Relaxed surfaces of BiTaO4 (Pnna)

Miller indices refer to the conventional cell with roughly a = 5.6 Å, b = 11.8 Å, c = 5.0 Å. A slab's termination, or an adsorbate's site, needn't be the most stable one. Unless it was free, the lattice is the bulk crystal's, which may come from another functional.

A (101) slab (12 Bi, 48 O and 12 Ta atoms), relaxed in r2SCAN:
72
Lattice="7.5418 0 0 0 11.7969 0 0 0 25.9049" pbc="T T F"
Bi 2.571 0.184 7.552
Bi 6.342 5.714 7.552
O 4.65 7.095 7.694
O 0.879 10.6 7.694
O 4.378 2.065 8.005
O 0.607 3.834 8.005
O 2.244 8.38 8.439
O 6.015 9.316 8.439
Ta 4.193 8.58 8.728
Ta 0.423 9.115 8.728
O 7.33 7 8.936
O 3.559 10.695 8.936
O 1.737 1.188 9.133
O 5.508 4.711 9.133
Ta 4.755 2.878 9.559
Ta 0.985 3.02 9.559
O 6.739 2.331 9.883
O 2.968 3.567 9.883
O 4.353 7.99 10.43
O 0.582 9.705 10.43
O 4.514 1.202 10.628
O 0.743 4.697 10.628
Bi 6.73 6.158 10.899
Bi 2.959 11.538 10.899
Bi 6.472 0.226 11.144
Bi 2.701 5.673 11.144
O 1.052 7.123 11.541
O 4.823 10.572 11.541
O 1.354 2.207 11.691
O 5.125 3.691 11.691
O 6.394 8.264 12.247
O 2.623 9.432 12.247
Ta 0.807 8.835 12.557
Ta 4.577 8.861 12.557
O 3.834 7.066 12.903
O 0.063 10.629 12.903
O 6.083 1.168 13.002
O 2.312 4.73 13.002
Ta 1.569 2.936 13.348
Ta 5.34 2.962 13.348
O 3.523 2.365 13.658
O 7.294 3.533 13.658
O 1.021 8.106 14.214
O 4.792 9.59 14.214
O 1.324 1.225 14.364
O 5.095 4.674 14.364
Bi 3.445 6.124 14.761
Bi 7.216 11.571 14.761
Bi 3.187 0.259 15.006
Bi 6.958 5.639 15.006
O 5.403 7.1 15.277
O 1.632 10.595 15.277
O 5.564 2.091 15.475
O 1.793 3.807 15.475
O 3.179 8.23 16.022
O 6.949 9.466 16.022
Ta 5.162 8.777 16.346
Ta 1.391 8.919 16.346
O 0.638 7.086 16.772
O 4.409 10.609 16.772
O 2.587 1.101 16.969
O 6.358 4.797 16.969
Ta 5.724 2.682 17.177
Ta 1.953 3.217 17.177
O 0.131 2.481 17.466
O 3.902 3.417 17.466
O 5.539 7.963 17.9
O 1.768 9.732 17.9
O 5.267 1.196 18.211
O 1.496 4.702 18.211
Bi 7.346 6.082 18.353
Bi 3.575 11.613 18.353
